Relaxed structures from a DFT study of a Si vacancy near the interface of SiO2 on Si(001) under 1.5% biaxial compression

They can include metastable forms and reference structures, such as a clean host or a free molecule. Learned potentials proposed many of the starting structures, and made any amorphous part.

A periodic cell (H6O69Si132, charge +2), relaxed in HSE06:
207
Lattice="10.7253 0 0 0 10.7253 0 0.5164 0.1638 30.357" pbc="T T T"
O 2.787 8.021 0.18
O 8.197 2.631 0.269
Si 4.343 4.028 0.624
Si 1.636 6.945 0.631
Si 3.895 9.142 0.639
Si 1.264 1.245 0.721
Si 7.139 1.494 0.799
Si 9.314 3.69 0.835
Si 7.342 7.217 0.808
Si 9.003 8.931 0.779
Si 2.78 5.28 1.888
Si 8.214 5.393 2.012
Si 0.096 8.045 2.007
Si 5.496 8.039 1.991
Si 2.786 10.72 1.989
Si 5.583 2.694 2.077
Si 0.042 2.533 2.214
Si 8.174 10.639 2.152
Si 4.162 6.602 3.313
Si 4.164 1.319 3.365
Si 1.475 3.973 3.37
Si 6.888 4.05 3.438
Si 9.582 6.646 3.429
Si 1.449 9.38 3.387
Si 6.74 9.367 3.468
Si 9.49 1.2 3.575
Si 2.815 7.976 4.691
Si 2.815 2.638 4.753
Si 8.165 2.645 4.821
Si 0.171 5.3 4.799
Si 5.481 5.324 4.785
Si 8.159 7.987 4.756
Si 5.444 10.716 4.824
Si 0.154 10.629 4.878
Si 1.51 6.66 6.139
Si 4.115 9.311 6.134
Si 1.492 1.295 6.172
Si 6.816 1.311 6.181
Si 4.152 3.96 6.151
Si 9.541 3.96 6.167
Si 6.834 6.655 6.158
Si 9.498 9.291 6.181
Si 0.138 2.619 7.548
Si 5.474 2.622 7.549
Si 2.832 5.317 7.528
Si 8.182 5.296 7.521
Si 0.137 7.959 7.526
Si 5.476 7.991 7.52
Si 2.797 10.643 7.535
Si 8.167 10.671 7.53
Si 4.149 1.244 8.902
Si 9.515 1.271 8.918
Si 1.488 3.965 8.894
Si 6.83 3.963 8.895
Si 4.164 6.645 8.93
Si 9.533 6.621 8.899
Si 1.461 9.299 8.915
Si 6.825 9.323 8.892
Si 2.836 2.622 10.249
Si 8.171 7.967 10.238
Si 8.138 2.608 10.28
Si 5.534 5.306 10.296
Si 10.882 5.298 10.278
Si 2.795 7.96 10.313
Si 5.46 10.615 10.287
Si 10.854 10.641 10.287
Si 6.789 1.243 11.638
Si 1.518 1.266 11.604
Si 4.172 3.961 11.635
Si 9.511 3.954 11.605
Si 9.491 9.283 11.626
Si 1.489 6.594 11.712
Si 6.875 6.649 11.674
Si 4.171 9.248 11.707
Si 10.86 2.602 12.91
Si 10.793 7.927 13.019
Si 8.08 10.572 12.976
Si 2.853 10.676 13.015
Si 5.442 2.605 13.056
Si 2.89 5.26 13.086
Si 8.262 5.36 13.065
Si 5.506 7.884 13.117
Si 9.471 1.238 14.168
Si 7.051 3.788 14.217
Si 1.462 3.897 14.321
Si 1.469 9.283 14.266
Si 4.205 1.221 14.51
Si 6.8 9.278 14.464
Si 4.288 6.468 14.579
Si 9.561 6.644 14.571
Si 10.805 10.642 15.541
Si 2.487 2.296 15.694
Si 8.314 2.58 15.721
Si 2.846 8.042 15.656
Si 0.338 5.297 15.8
Si 8.113 7.983 15.9
Si 5.548 10.659 15.901
O 1.143 1.142 16.187
Si 4.922 5.653 16.886
Si 9.928 3.694 16.999
Si 7.183 1.118 17.139
Si 1.955 6.473 17.093
Si 3.92 9.493 17.112
Si 9.336 9.602 17.103
O 2.385 2.726 17.309
O 5.467 4.186 17.402
O 3.382 5.735 17.488
Si 0.841 2.177 17.562
Si 6.706 7.11 17.631
H 2.933 10.474 17.642
O 8.297 10.748 17.655
H 9.406 4.059 18.318
O 10.079 8.869 18.342
O 6.68 2.06 18.366
O 1.208 6.97 18.442
Si 6.194 3.563 18.744
Si 5.282 8.56 18.723
O 0.408 1.258 18.786
O 9.461 6.4 19.133
O 7.453 4.499 19.173
Si 10.602 7.554 19.152
Si 7.885 6.058 19.42
O 5.89 9.87 19.481
O 4.697 7.545 19.865
O 5.203 3.483 19.993
Si 10.696 1.325 20.377
O 11.003 8.059 20.62
O 4.522 1.036 20.727
O 9.105 1.235 20.68
O 0.47 2.764 20.863
Si 5.473 10.488 20.93
O 7.663 6.416 20.979
O 0.651 10.721 20.993
Si 4.495 2.596 21.154
O 2.985 3.08 21.231
Si 4.483 7.751 21.473
O 6.83 0.218 21.644
Si 10.717 9.344 21.562
O 9.103 9.54 21.602
Si 8.416 0.269 21.809
Si 1.548 3.468 21.843
O 1.393 5.09 21.755
O 2.989 7.273 21.811
O 4.696 9.334 21.757
O 5.533 6.891 22.337
Si 7.008 6.239 22.46
O 5.244 2.746 22.566
Si 2.256 6.117 22.667
O 6.951 4.678 22.857
O 0.601 9.122 23.01
O 8.726 0.76 23.305
O 1.259 2.863 23.3
O 3.384 5.21 23.379
O 7.833 7.012 23.607
Si 6.147 3.52 23.657
O 1.371 6.777 23.827
H 1.711 3.194 24.081
Si 0.698 8.165 24.297
O 7.111 2.477 24.402
Si 7.968 1.141 24.683
O 5.237 4.185 24.814
Si 3.85 4.993 24.907
O 9.984 7.802 24.867
Si 8.531 7.181 25.061
O 7.008 10.646 25.174
O 1.544 8.941 25.401
O 2.68 4.084 25.57
O 4.033 6.407 25.638
O 9.119 1.427 25.768
O 8.616 5.739 25.805
O 7.756 8.231 26.003
O 5.256 8.738 26.043
Si 6.713 9.437 26.22
O 0.712 2.601 26.449
H 2.972 10.625 26.591
Si 4.417 7.529 26.739
Si 2.159 9.427 26.81
Si 9.94 2.176 26.926
Si 1.982 3.481 26.899
O 9.168 3.552 27.288
Si 8.821 5.132 27.293
O 3.083 8.197 27.354
O 3.043 2.539 27.658
O 5.174 4.107 27.731
O 6.824 10.034 27.723
O 1.594 4.702 27.871
O 5.266 6.772 27.894
O 0.975 9.765 27.858
O 10.019 5.954 28.031
O 5.308 1.415 28.077
O 7.466 5.331 28.132
O 10.085 1.139 28.165
Si 4.483 2.768 28.337
Si 5.897 5.388 28.433
Si 6.063 0.197 28.828
Si 0.565 5.422 28.878
Si 10.787 10.593 28.891
O 9.716 9.576 29.568
O 5.018 9.992 29.646
O 1.362 6.589 29.654
H 7.58 7.136 29.736
O 7.108 0.851 29.86
O 4.344 3.047 29.928
O 10.748 4.342 29.945
O 5.667 5.278 30.044
O 0.925 0.362 30.163
H 2.338 2.402 30.164

A periodic cell (H6O69Si132), relaxed in HSE06:
207
Lattice="10.7253 0 0 0 10.7253 0 0.5164 0.1638 30.357" pbc="T T T"
O 2.796 8.022 0.179
O 8.203 2.631 0.273
Si 4.36 4.031 0.636
Si 1.646 6.945 0.648
Si 1.278 1.256 0.74
Si 3.903 9.141 0.654
Si 7.147 1.494 0.816
Si 7.355 7.224 0.825
Si 9.019 8.937 0.8
Si 9.317 3.691 0.852
Si 2.793 5.28 1.898
Si 8.224 5.396 2.027
Si 0.11 8.046 2.024
Si 5.505 8.043 2.006
Si 2.794 10.719 2.003
Si 5.594 2.696 2.092
Si 0.044 2.534 2.228
Si 8.183 10.642 2.169
Si 4.172 6.604 3.331
Si 4.172 1.321 3.382
Si 1.485 3.973 3.384
Si 9.592 6.647 3.447
Si 1.46 9.381 3.409
Si 6.9 4.05 3.457
Si 6.749 9.369 3.487
Si 9.498 1.202 3.597
Si 2.826 7.978 4.712
Si 2.824 2.64 4.77
Si 8.175 2.647 4.844
Si 0.181 5.299 4.814
Si 5.493 5.325 4.802
Si 8.169 7.989 4.774
Si 5.454 10.719 4.842
Si 0.165 10.63 4.897
Si 1.501 1.299 6.194
Si 6.825 1.312 6.205
Si 4.165 3.96 6.17
Si 9.552 3.961 6.191
Si 1.519 6.658 6.158
Si 6.844 6.657 6.178
Si 4.126 9.315 6.156
Si 9.505 9.292 6.202
Si 2.845 5.317 7.544
Si 8.188 5.295 7.543
Si 0.142 7.955 7.544
Si 5.488 7.997 7.541
Si 0.151 2.621 7.572
Si 5.485 2.625 7.574
Si 2.811 10.65 7.556
Si 8.176 10.669 7.553
Si 4.161 1.25 8.933
Si 9.517 1.278 8.94
Si 1.506 3.972 8.916
Si 6.84 3.965 8.928
Si 4.177 6.645 8.949
Si 9.538 6.62 8.924
Si 1.469 9.301 8.927
Si 6.828 9.328 8.923
Si 2.859 2.639 10.28
Si 8.15 2.607 10.308
Si 5.535 5.313 10.324
Si 10.887 5.288 10.294
Si 2.805 7.965 10.324
Si 8.163 7.953 10.264
Si 5.481 10.633 10.323
Si 10.861 10.641 10.293
Si 1.528 1.268 11.607
Si 9.505 3.98 11.637
Si 9.49 9.284 11.628
Si 6.769 1.287 11.693
Si 4.209 3.951 11.69
Si 1.494 6.597 11.717
Si 6.898 6.618 11.722
Si 4.18 9.252 11.724
Si 10.856 2.591 12.899
Si 10.786 7.922 13.014
Si 8.091 10.585 12.966
Si 2.862 10.69 13.021
Si 5.566 2.716 13.143
Si 8.192 5.241 13.116
Si 2.899 5.277 13.095
Si 5.504 7.87 13.128
Si 9.435 1.28 14.187
Si 1.452 3.906 14.303
Si 1.429 9.319 14.251
Si 6.794 9.294 14.448
Si 4.227 1.276 14.47
Si 9.524 6.618 14.518
Si 6.716 4.189 14.592
Si 4.222 6.54 14.619
Si 10.774 10.671 15.501
Si 8.217 2.665 15.588
Si 2.78 8.099 15.648
Si 2.489 2.308 15.672
Si 0.307 5.299 15.776
Si 8.112 7.984 15.868
Si 5.545 10.693 15.877
O 1.142 1.144 16.168
Si 4.894 5.631 16.793
Si 9.861 3.673 16.927
Si 7.205 1.179 17.071
Si 1.928 6.489 17.054
Si 3.914 9.521 17.087
Si 9.32 9.62 17.064
O 2.356 2.746 17.289
Si 0.806 2.199 17.507
O 5.343 4.19 17.482
O 3.352 5.764 17.455
Si 6.684 7.08 17.561
O 8.293 10.781 17.615
H 2.98 10.519 17.684
O 6.664 2.067 18.339
H 9.397 4.065 18.264
O 10.042 8.892 18.336
O 1.178 6.974 18.42
Si 6.16 3.556 18.736
Si 5.272 8.531 18.669
O 0.402 1.295 18.767
O 9.435 6.406 19.123
Si 10.573 7.561 19.11
O 7.418 4.498 19.172
Si 7.853 6.062 19.369
O 5.895 9.816 19.481
O 4.668 7.529 19.833
O 5.229 3.434 20.044
Si 10.684 1.318 20.339
O 10.983 8.046 20.595
O 9.094 1.214 20.663
O 4.516 0.986 20.754
O 0.448 2.735 20.901
Si 5.478 10.437 20.915
O 7.645 6.41 20.953
O 0.644 10.711 20.953
Si 4.497 2.547 21.168
O 2.982 3.029 21.256
Si 4.468 7.717 21.43
Si 10.724 9.334 21.527
O 6.827 0.178 21.648
O 9.113 9.53 21.631
Si 8.413 0.255 21.796
O 1.391 5.055 21.757
O 2.971 7.253 21.797
O 4.706 9.288 21.762
Si 1.546 3.431 21.851
O 5.495 6.83 22.303
Si 6.981 6.206 22.414
O 5.219 2.698 22.604
Si 2.245 6.097 22.651
O 6.943 4.642 22.827
O 0.646 9.119 22.97
O 8.716 0.773 23.291
O 1.264 2.856 23.326
O 3.373 5.202 23.383
Si 6.139 3.503 23.65
O 7.769 6.979 23.599
O 1.355 6.757 23.814
H 1.739 3.199 24.088
Si 0.684 8.156 24.251
O 7.107 2.48 24.424
Si 7.976 1.146 24.675
O 5.246 4.196 24.809
O 9.943 7.819 24.77
Si 3.858 4.999 24.901
Si 8.509 7.174 25.022
O 7.027 10.647 25.186
O 1.497 8.908 25.4
O 2.696 4.095 25.589
O 4.045 6.418 25.626
O 9.139 1.435 25.752
O 8.644 5.747 25.789
O 7.755 8.22 25.992
O 5.262 8.748 26.057
Si 6.726 9.436 26.226
O 0.726 2.606 26.463
H 2.946 10.61 26.537
Si 4.419 7.532 26.736
Si 2.137 9.415 26.789
Si 9.948 2.18 26.921
Si 1.998 3.485 26.913
O 9.172 3.558 27.275
Si 8.835 5.142 27.28
O 3.077 8.198 27.337
O 3.062 2.538 27.662
O 5.198 4.1 27.727
O 6.841 10.028 27.731
O 0.971 9.77 27.849
O 1.609 4.7 27.891
O 5.258 6.767 27.893
O 10.038 5.953 28.021
O 5.321 1.406 28.078
O 7.475 5.352 28.107
O 10.08 1.138 28.156
Si 4.504 2.764 28.342
Si 5.908 5.388 28.431
Si 6.077 0.192 28.841
Si 0.573 5.423 28.893
Si 10.797 10.604 28.895
O 9.737 9.59 29.585
O 1.367 6.59 29.664
O 5.03 9.986 29.65
H 7.597 7.145 29.751
O 7.12 0.855 29.865
O 4.369 3.049 29.928
O 10.741 4.342 29.946
O 5.687 5.274 30.039
O 0.96 0.394 30.134
H 2.364 2.427 30.206

A periodic cell (H6O69Si132, charge -1, net moment 1 μB), relaxed in HSE06:
207
Lattice="10.7253 0 0 0 10.7253 0 0.5164 0.1638 30.357" pbc="T T T"
O 2.782 8.047 0.167
O 8.19 2.651 0.269
Si 4.364 4.039 0.634
Si 1.635 6.968 0.637
Si 3.894 9.164 0.642
Si 1.269 1.286 0.739
Si 7.142 1.507 0.813
Si 7.344 7.245 0.822
Si 9.012 8.954 0.801
Si 9.3 3.713 0.856
Si 2.785 5.298 1.878
Si 2.787 0.02 1.993
Si 8.209 5.419 2.029
Si 0.103 8.064 2.022
Si 5.492 8.067 1.999
Si 5.591 2.711 2.093
Si 10.758 2.558 2.229
Si 8.178 10.662 2.166
Si 4.155 6.627 3.318
Si 4.161 1.346 3.379
Si 1.476 4.003 3.375
Si 9.579 6.672 3.445
Si 1.449 9.407 3.401
Si 6.887 4.073 3.457
Si 6.736 9.396 3.48
Si 9.486 1.226 3.596
Si 2.812 8.002 4.703
Si 2.817 2.674 4.764
Si 8.163 2.672 4.842
Si 0.171 5.328 4.809
Si 5.473 5.351 4.792
Si 8.156 8.018 4.768
Si 5.443 10.746 4.838
Si 0.154 10.655 4.891
Si 4.11 9.343 6.146
Si 1.49 1.332 6.176
Si 6.809 1.343 6.204
Si 4.151 3.997 6.173
Si 9.54 3.99 6.182
Si 1.503 6.691 6.156
Si 6.823 6.685 6.163
Si 9.489 9.322 6.2
Si 8.17 5.327 7.524
Si 2.826 5.353 7.547
Si 5.471 8.024 7.527
Si 10.851 7.99 7.545
Si 2.796 10.69 7.539
Si 0.139 2.647 7.557
Si 5.475 2.662 7.575
Si 8.161 10.702 7.553
Si 4.141 1.288 8.922
Si 9.512 1.311 8.936
Si 1.484 3.994 8.908
Si 6.842 3.999 8.927
Si 9.51 6.647 8.91
Si 4.154 6.694 8.946
Si 1.448 9.358 8.915
Si 6.806 9.354 8.91
Si 8.167 2.647 10.315
Si 2.825 2.656 10.277
Si 5.517 5.345 10.3
Si 10.852 5.307 10.275
Si 2.787 8.044 10.31
Si 8.149 7.991 10.254
Si 5.457 10.664 10.302
Si 10.846 10.685 10.306
Si 1.499 1.307 11.646
Si 1.449 6.657 11.644
Si 9.467 9.323 11.632
Si 6.788 1.291 11.655
Si 4.173 3.996 11.651
Si 9.53 3.986 11.682
Si 6.85 6.678 11.697
Si 4.133 9.349 11.736
Si 10.897 2.637 13.013
Si 2.856 5.372 12.996
Si 10.765 7.947 12.998
Si 8.081 10.614 12.997
Si 5.487 2.655 13.054
Si 8.195 5.331 13.075
Si 5.451 7.941 13.094
Si 2.832 10.77 13.101
Si 9.464 1.258 14.242
Si 1.557 4.001 14.336
Si 1.42 9.301 14.259
Si 6.835 3.998 14.407
Si 4.147 1.436 14.544
Si 4.245 6.51 14.526
Si 9.474 6.674 14.522
Si 6.747 9.316 14.459
Si 2.814 8.052 15.625
Si 10.72 10.548 15.594
Si 8.239 2.624 15.695
Si 10.99 5.333 15.724
Si 3.195 3.197 15.852
Si 7.95 7.886 15.895
Si 5.48 10.744 15.853
O 1.037 0.778 16.421
Si 4.579 5.104 16.7
Si 9.984 3.616 16.893
Si 1.864 6.486 17.037
Si 9.194 9.486 17.049
Si 7.154 1.116 17.124
Si 3.921 9.485 17.075
O 2.426 2.715 17.276
Si 0.931 2.07 17.388
O 3.22 5.684 17.498
Si 6.507 6.782 17.473
O 8.227 10.695 17.604
O 5.309 4.03 17.741
H 2.972 10.411 17.744
H 9.557 4.009 18.246
O 1.123 6.998 18.394
O 9.93 8.84 18.361
O 6.683 1.925 18.468
Si 5.251 8.378 18.611
O 0.483 1.487 18.837
Si 6.22 3.415 18.907
O 9.395 6.343 19.108
Si 10.506 7.52 19.104
O 7.509 4.348 19.241
Si 7.819 5.955 19.329
O 5.886 9.661 19.457
O 4.578 7.441 19.801
Si 10.708 1.306 20.345
O 5.363 3.314 20.267
O 9.104 1.151 20.626
O 10.935 7.98 20.596
O 4.521 0.869 20.794
O 7.599 6.335 20.922
Si 5.492 10.314 20.882
O 0.649 10.648 20.889
O 0.406 2.631 21.136
Si 4.505 2.411 21.276
O 2.992 2.921 21.293
Si 4.427 7.626 21.395
Si 10.738 9.293 21.506
O 6.841 10.809 21.6
O 9.137 9.497 21.688
Si 8.421 0.218 21.768
O 1.405 4.958 21.813
O 2.928 7.2 21.806
O 4.729 9.178 21.758
Si 1.582 3.338 21.952
O 5.433 6.703 22.258
Si 6.927 6.107 22.368
Si 2.231 6.041 22.673
O 5.153 2.55 22.759
O 6.893 4.541 22.792
O 0.703 9.081 22.94
O 8.683 0.797 23.256
O 3.378 5.179 23.42
O 1.409 2.81 23.465
O 7.678 6.889 23.581
Si 6.117 3.443 23.691
O 1.329 6.702 23.832
H 1.905 3.213 24.181
Si 0.651 8.113 24.215
O 7.119 2.476 24.498
O 9.873 7.803 24.645
Si 7.996 1.138 24.667
O 5.27 4.205 24.847
Si 3.882 5.005 24.929
Si 8.464 7.136 24.965
O 7.061 10.629 25.188
O 1.402 8.834 25.428
O 2.729 4.109 25.644
O 4.061 6.434 25.634
O 9.184 1.414 25.727
O 8.647 5.728 25.763
O 7.734 8.181 25.964
O 5.259 8.77 26.077
Si 6.741 9.424 26.222
H 2.893 10.585 26.44
O 0.736 2.622 26.493
Si 4.419 7.549 26.744
Si 2.1 9.397 26.762
Si 9.953 2.179 26.909
Si 2.012 3.488 26.947
O 9.156 3.547 27.257
Si 8.832 5.134 27.254
O 3.067 8.209 27.33
O 3.069 2.525 27.689
O 5.195 4.107 27.733
O 6.866 10.019 27.73
O 1.629 4.699 27.933
O 5.253 6.779 27.906
O 0.976 9.786 27.856
O 10.044 5.942 27.989
O 5.345 1.411 28.064
O 7.475 5.361 28.088
O 10.069 1.144 28.153
Si 4.519 2.761 28.346
Si 5.91 5.397 28.428
Si 6.093 0.191 28.829
Si 0.565 5.436 28.893
Si 10.795 10.618 28.895
O 9.737 9.602 29.584
O 5.031 9.995 29.635
O 1.341 6.622 29.657
H 7.591 7.163 29.746
O 7.124 0.858 29.863
O 4.392 3.039 29.933
O 10.72 4.37 29.951
O 5.697 5.277 30.037
O 0.953 0.421 30.132
H 2.351 2.462 30.206

A periodic cell (H6O69Si132), relaxed in HSE06:
207
Lattice="10.7253 0 0 0 10.7253 0 0.5164 0.1638 30.357" pbc="T T T"
O 2.791 8.06 0.154
O 8.198 2.666 0.257
Si 4.378 4.043 0.624
Si 1.643 6.98 0.616
Si 3.905 9.175 0.624
Si 1.28 1.29 0.723
Si 7.155 1.518 0.797
Si 9.31 3.725 0.841
Si 7.352 7.253 0.802
Si 9.02 8.958 0.786
Si 2.796 5.31 1.854
Si 2.805 0.036 1.975
Si 8.219 5.433 2.011
Si 0.114 8.077 2.002
Si 5.504 8.08 1.976
Si 5.606 2.721 2.081
Si 8.193 10.673 2.146
Si 0.049 2.574 2.208
Si 4.167 6.64 3.289
Si 4.174 1.361 3.362
Si 1.489 4.021 3.353
Si 6.897 4.091 3.437
Si 9.59 6.687 3.424
Si 1.461 9.424 3.374
Si 6.747 9.41 3.456
Si 9.5 1.241 3.57
Si 2.829 2.693 4.741
Si 2.826 8.017 4.669
Si 8.168 8.035 4.744
Si 5.456 0.036 4.814
Si 8.177 2.69 4.811
Si 0.184 5.344 4.784
Si 5.484 5.372 4.766
Si 0.168 10.671 4.865
Si 1.5 1.351 6.148
Si 4.162 4.021 6.146
Si 1.519 6.71 6.123
Si 6.835 6.704 6.138
Si 4.122 9.355 6.111
Si 6.822 1.365 6.171
Si 9.551 4.007 6.151
Si 9.501 9.342 6.171
Si 0.144 2.664 7.526
Si 5.491 2.687 7.54
Si 8.186 5.345 7.492
Si 2.833 5.374 7.521
Si 0.146 8.012 7.507
Si 5.484 8.048 7.499
Si 2.808 10.701 7.499
Si 8.177 10.731 7.517
Si 4.15 1.308 8.868
Si 9.524 1.331 8.911
Si 1.482 4.013 8.873
Si 6.863 4.015 8.896
Si 4.165 6.719 8.914
Si 9.535 6.669 8.866
Si 1.457 9.383 8.882
Si 6.821 9.392 8.87
Si 2.812 2.648 10.22
Si 10.857 5.327 10.249
Si 8.19 8.038 10.19
Si 8.186 2.668 10.296
Si 5.532 5.365 10.255
Si 2.797 8.074 10.277
Si 5.477 10.714 10.258
Si 10.859 10.707 10.284
Si 1.498 1.327 11.636
Si 6.807 1.319 11.64
Si 4.171 3.981 11.558
Si 1.454 6.687 11.606
Si 6.891 6.724 11.6
Si 9.488 9.348 11.612
Si 9.546 4.005 11.672
Si 4.133 9.417 11.676
Si 2.879 5.358 12.903
Si 5.476 2.693 13.012
Si 10.918 2.667 13.025
Si 8.195 5.387 13.023
Si 5.505 8.016 12.965
Si 10.782 7.966 12.985
Si 8.1 10.639 12.984
Si 2.84 0.073 13.095
Si 9.435 1.319 14.245
Si 1.604 4.055 14.328
Si 6.671 4.209 14.326
Si 4.411 6.45 14.287
Si 1.489 9.266 14.25
Si 6.756 9.323 14.43
Si 4.17 1.467 14.535
Si 9.473 6.693 14.503
Si 2.943 7.916 15.578
Si 10.721 10.527 15.575
Si 8.119 2.748 15.665
Si 10.981 5.341 15.705
Si 5.474 10.737 15.821
Si 3.199 3.208 15.883
Si 7.907 7.856 15.89
O 1.03 0.777 16.387
Si 9.947 3.622 16.854
Si 1.833 6.484 17.032
Si 3.936 9.437 17.026
Si 9.155 9.489 17.037
Si 7.119 1.147 17.077
Si 4.525 4.983 17.099
O 2.381 2.722 17.266
Si 0.887 2.058 17.365
Si 6.471 6.729 17.514
O 8.226 10.751 17.518
O 3.124 5.665 17.639
H 2.887 10.312 17.609
H 9.597 4.046 18.219
O 5.096 3.997 18.255
O 1.061 7.123 18.308
O 6.645 1.889 18.448
O 9.825 8.88 18.396
Si 5.203 8.367 18.64
O 0.434 1.455 18.794
Si 6.268 3.308 19.113
O 9.37 6.354 19.074
Si 10.455 7.559 19.094
O 7.564 4.275 19.23
Si 7.829 5.885 19.355
O 5.846 9.641 19.476
O 4.521 7.424 19.805
Si 10.749 1.281 20.337
O 5.679 3.082 20.578
O 10.908 7.97 20.586
O 9.153 1.167 20.661
O 7.616 6.237 20.941
Si 5.513 10.253 20.945
O 0.686 10.614 20.857
O 4.494 0.777 20.961
O 0.545 2.593 21.079
O 3.132 2.97 21.298
Si 4.428 7.558 21.417
Si 4.58 2.313 21.462
Si 10.767 9.281 21.517
O 6.885 10.786 21.578
O 9.179 9.52 21.74
Si 8.454 0.237 21.8
O 1.443 4.918 21.827
O 2.923 7.178 21.838
O 4.821 9.077 21.818
Si 1.685 3.306 21.943
O 5.419 6.566 22.205
Si 6.922 6.016 22.389
Si 2.237 6.009 22.706
O 6.898 4.459 22.84
O 0.761 9.049 22.931
O 5.116 2.459 22.985
O 8.667 0.851 23.274
O 1.511 2.724 23.433
O 3.395 5.166 23.452
O 7.635 6.85 23.581
Si 6.127 3.416 23.814
O 1.309 6.661 23.845
H 1.974 3.123 24.174
Si 0.644 8.084 24.212
O 7.148 2.486 24.634
O 9.841 7.802 24.567
Si 8.015 1.132 24.717
O 5.304 4.262 24.921
Si 8.454 7.118 24.949
Si 3.886 5.013 24.969
O 7.081 10.607 25.186
O 1.362 8.783 25.454
O 2.744 4.085 25.652
O 8.668 5.716 25.742
O 4.017 6.454 25.657
O 9.223 1.365 25.761
O 7.737 8.158 25.959
O 5.266 8.768 26.077
Si 6.752 9.408 26.224
H 2.864 10.583 26.365
O 0.745 2.619 26.502
Si 2.089 9.402 26.75
Si 4.413 7.563 26.759
Si 9.968 2.175 26.93
Si 2.023 3.479 26.959
O 9.155 3.541 27.247
Si 8.839 5.13 27.24
O 3.074 8.245 27.346
O 3.075 2.514 27.703
O 5.191 4.112 27.738
O 6.884 10.013 27.728
O 1.647 4.701 27.933
O 5.252 6.784 27.91
O 0.985 9.818 27.851
O 10.052 5.939 27.97
O 5.366 1.417 28.051
O 7.479 5.368 28.066
O 10.086 1.172 28.197
Si 4.53 2.759 28.348
Si 5.917 5.402 28.421
Si 6.108 0.195 28.816
Si 0.575 5.446 28.878
Si 10.802 10.625 28.905
O 1.345 6.639 29.638
O 9.739 9.597 29.568
O 5.041 10.005 29.619
H 7.604 7.171 29.726
O 7.136 0.862 29.854
O 4.407 3.032 29.937
O 10.731 4.385 29.942
O 5.717 5.278 30.032
O 0.952 0.395 30.164
H 2.343 2.449 30.16
